Relaxed surfaces of Ni2Pt7 (P-31m)

Miller indices refer to the conventional cell with roughly a = 4.8 Å, c = 6.7 Å. A slab's termination, or an adsorbate's site, needn't be the most stable one. Unless it was free, the lattice is the bulk crystal's, which may come from another functional.

A (0001) slab (4 Ni and 14 Pt atoms), relaxed in RPBE:
18
Lattice="4.8132 0 0 -2.4066 4.1683 0 0 0 25.3513" pbc="T T F"
Pt 1.631 0 7.126
Pt -0.816 1.413 7.126
Pt 1.591 2.756 7.126
Pt 0 0 9.31
Ni 2.407 1.389 9.309
Ni 0 2.779 9.309
Pt 3.183 0 11.481
Pt 0.815 1.411 11.481
Pt -1.592 2.757 11.481
Pt 1.63 0 13.87
Pt -0.815 1.411 13.87
Pt 1.592 2.757 13.87
Pt 0 0 16.041
Ni 2.407 1.389 16.042
Ni 0 2.779 16.042
Pt 3.182 0 18.225
Pt 0.816 1.413 18.225
Pt -1.591 2.756 18.225

A (0001) slab with O added as an adsorbate (12 Ni, 1 O and 42 Pt atoms, net moment 1.5 μB), relaxed in RPBE with the first 27 atoms held:
55
Lattice="0 8.3367 0 -7.2198 4.1683 0 0 0 25.3513" pbc="T T F"
Pt -0.816 1.413 5.876
Pt -3.222 2.756 5.876
Pt -5.588 4.168 5.876
Pt -0.775 4.168 5.876
Pt -3.222 5.581 5.876
Pt -5.629 6.924 5.876
Pt -0.816 6.924 5.876
Pt -3.182 8.337 5.876
Pt -5.629 9.749 5.876
Pt 0 0 8.06
Ni -2.407 1.389 8.059
Ni -4.813 2.779 8.059
Ni 0 2.779 8.059
Pt -2.407 4.168 8.06
Ni -4.813 5.558 8.059
Ni 0 5.558 8.059
Ni -2.407 6.947 8.059
Pt -4.813 8.337 8.06
Pt -1.592 2.757 10.231
Pt -4.036 4.168 10.231
Pt -6.405 5.58 10.231
Pt -1.592 5.58 10.231
Pt -3.998 6.925 10.231
Pt -6.443 8.337 10.231
Pt -1.63 8.337 10.231
Pt -3.998 9.748 10.231
Pt -6.405 11.094 10.231
Pt -0.809 1.42 12.619
Pt -3.219 2.762 12.633
Pt -5.585 4.178 12.619
Pt -0.778 4.173 12.635
Pt -3.217 5.581 12.635
Pt -5.622 6.937 12.639
Pt -0.812 6.931 12.617
Pt -3.184 8.338 12.624
Pt -5.626 9.749 12.624
Ni -2.392 1.422 14.805
Ni -4.792 2.808 14.805
Ni -0.036 2.791 14.828
Pt -7.211 4.184 14.781
Pt -2.415 4.154 14.831
Ni -4.784 5.533 14.828
Ni -2.393 6.957 14.793
Pt -4.78 8.394 14.817
Ni -7.218 9.743 14.793
Pt -6.391 5.603 16.963
Pt -1.57 5.617 16.981
Pt -3.988 6.945 16.963
Pt -1.603 8.345 16.972
Pt -6.431 8.356 16.963
Pt -4.027 9.698 17.044
Pt -6.411 11.12 16.972
Pt -1.495 2.792 17.127
Pt -4.054 4.269 17.127
O -3.211 2.776 18.283

A (0001) slab with O added as an adsorbate (12 Ni, 1 O and 42 Pt atoms, net moment 1.4 μB), relaxed in RPBE with the first 27 atoms held:
55
Lattice="0 8.3367 0 -7.2198 4.1683 0 0 0 25.3513" pbc="T T F"
Pt -0.816 1.413 5.876
Pt -3.222 2.756 5.876
Pt -5.588 4.168 5.876
Pt -0.775 4.168 5.876
Pt -3.222 5.581 5.876
Pt -5.629 6.924 5.876
Pt -0.816 6.924 5.876
Pt -3.182 8.337 5.876
Pt -5.629 9.749 5.876
Pt 0 0 8.06
Ni -2.407 1.389 8.059
Ni -4.813 2.779 8.059
Ni 0 2.779 8.059
Pt -2.407 4.168 8.06
Ni -4.813 5.558 8.059
Ni 0 5.558 8.059
Ni -2.407 6.947 8.059
Pt -4.813 8.337 8.06
Pt -1.592 2.757 10.231
Pt -4.036 4.168 10.231
Pt -6.405 5.58 10.231
Pt -1.592 5.58 10.231
Pt -3.998 6.925 10.231
Pt -6.443 8.337 10.231
Pt -1.63 8.337 10.231
Pt -3.998 9.748 10.231
Pt -6.405 11.094 10.231
Pt -0.81 1.411 12.629
Pt -3.223 2.762 12.629
Pt -5.599 4.174 12.636
Pt -0.776 4.166 12.62
Pt -3.221 5.569 12.636
Pt -5.619 6.931 12.636
Pt -0.817 6.926 12.62
Pt -3.186 8.333 12.629
Pt -5.626 9.75 12.62
Ni -2.407 1.389 14.789
Ni -0.016 2.78 14.808
Pt -2.364 4.135 14.815
Ni -4.813 5.558 14.794
Ni 0 5.558 14.776
Ni -2.398 6.961 14.808
Pt -0.05 8.317 14.815
Pt -4.806 8.39 14.815
Ni -4.806 11.101 14.808
Pt -4.048 4.18 16.968
Pt -6.389 5.584 16.968
Pt -1.592 5.596 16.967
Pt -4.003 6.91 16.968
Pt -6.457 8.328 16.967
Pt -6.39 11.086 16.967
Pt -1.596 2.822 17.1
Pt -1.571 8.308 17.1
Pt -4.052 9.712 17.1
O -2.407 1.389 18.364

A (0001) slab with O2H added as an adsorbate (1 H, 12 Ni, 2 O and 42 Pt atoms, net moment 0.6 μB), relaxed in RPBE with the first 27 atoms held:
57
Lattice="0 8.3367 0 -7.2198 4.1683 0 0 0 25.3513" pbc="T T F"
Pt -0.816 1.413 5.876
Pt -3.222 2.756 5.876
Pt -5.588 4.168 5.876
Pt -0.775 4.168 5.876
Pt -3.222 5.581 5.876
Pt -5.629 6.924 5.876
Pt -0.816 6.924 5.876
Pt -3.182 8.337 5.876
Pt -5.629 9.749 5.876
Pt 0 0 8.06
Ni -2.407 1.389 8.059
Ni -4.813 2.779 8.059
Ni 0 2.779 8.059
Pt -2.407 4.168 8.06
Ni -4.813 5.558 8.059
Ni 0 5.558 8.059
Ni -2.407 6.947 8.059
Pt -4.813 8.337 8.06
Pt -1.592 2.757 10.231
Pt -4.036 4.168 10.231
Pt -6.405 5.58 10.231
Pt -1.592 5.58 10.231
Pt -3.998 6.925 10.231
Pt -6.443 8.337 10.231
Pt -1.63 8.337 10.231
Pt -3.998 9.748 10.231
Pt -6.405 11.094 10.231
Pt -0.821 1.412 12.626
Pt -3.228 2.759 12.636
Pt -5.596 4.168 12.625
Pt -0.798 4.169 12.642
Pt -3.228 5.577 12.638
Pt -5.64 6.925 12.625
Pt -0.823 6.924 12.625
Pt -3.192 8.336 12.622
Pt -5.642 9.744 12.622
Ni -2.403 1.391 14.798
Ni -4.809 2.796 14.81
Ni -0.012 2.789 14.8
Pt -7.217 4.167 14.792
Pt -2.485 4.167 14.845
Ni -4.807 5.538 14.831
Ni -0.007 5.565 14.806
Ni -2.409 6.951 14.802
Pt -4.822 8.337 14.786
Pt -1.568 2.762 16.985
Pt -6.402 5.601 16.964
Pt -1.569 5.595 16.979
Pt -3.985 6.951 16.976
Pt -6.427 8.35 16.984
Pt -1.612 8.346 16.982
Pt -3.98 9.742 16.963
Pt -6.391 11.107 16.979
Pt -3.992 4.181 17.133
O -4.224 4.289 19.167
O -5.228 3.402 19.696
H -4.7 10.937 19.904

A (0001) slab with O2H added as an adsorbate (1 H, 12 Ni, 2 O and 42 Pt atoms, net moment 0.6 μB), relaxed in RPBE with the first 27 atoms held:
57
Lattice="0 8.3367 0 -7.2198 4.1683 0 0 0 25.3513" pbc="T T F"
Pt -0.816 1.413 5.876
Pt -3.222 2.756 5.876
Pt -5.588 4.168 5.876
Pt -0.775 4.168 5.876
Pt -3.222 5.581 5.876
Pt -5.629 6.924 5.876
Pt -0.816 6.924 5.876
Pt -3.182 8.337 5.876
Pt -5.629 9.749 5.876
Pt 0 0 8.06
Ni -2.407 1.389 8.059
Ni -4.813 2.779 8.059
Ni 0 2.779 8.059
Pt -2.407 4.168 8.06
Ni -4.813 5.558 8.059
Ni 0 5.558 8.059
Ni -2.407 6.947 8.059
Pt -4.813 8.337 8.06
Pt -1.592 2.757 10.231
Pt -4.036 4.168 10.231
Pt -6.405 5.58 10.231
Pt -1.592 5.58 10.231
Pt -3.998 6.925 10.231
Pt -6.443 8.337 10.231
Pt -1.63 8.337 10.231
Pt -3.998 9.748 10.231
Pt -6.405 11.094 10.231
Pt -0.806 1.42 12.623
Pt -3.219 2.76 12.626
Pt -5.585 4.177 12.628
Pt -0.773 4.173 12.624
Pt -3.22 5.584 12.627
Pt -5.62 6.943 12.638
Pt -0.811 6.931 12.621
Pt -3.183 8.342 12.635
Pt -5.624 9.752 12.637
Pt 0.001 0.004 14.788
Ni -0.003 2.786 14.806
Pt -2.408 4.163 14.792
Ni -4.818 5.574 14.797
Ni -0.004 5.559 14.801
Ni -2.411 6.945 14.798
Pt -4.776 8.4 14.841
Ni -2.426 9.727 14.811
Ni -4.801 11.095 14.833
Pt -1.611 2.749 16.98
Pt -4.057 4.173 16.964
Pt -6.423 5.571 16.983
Pt -1.608 5.566 16.983
Pt -4.015 6.904 16.98
Pt -6.467 8.322 16.978
Pt -1.632 8.316 16.964
Pt -6.433 11.092 16.978
Pt -4.03 9.716 17.135
O -3.984 9.851 19.177
O -2.777 2.091 19.714
H -3.068 3.009 19.899
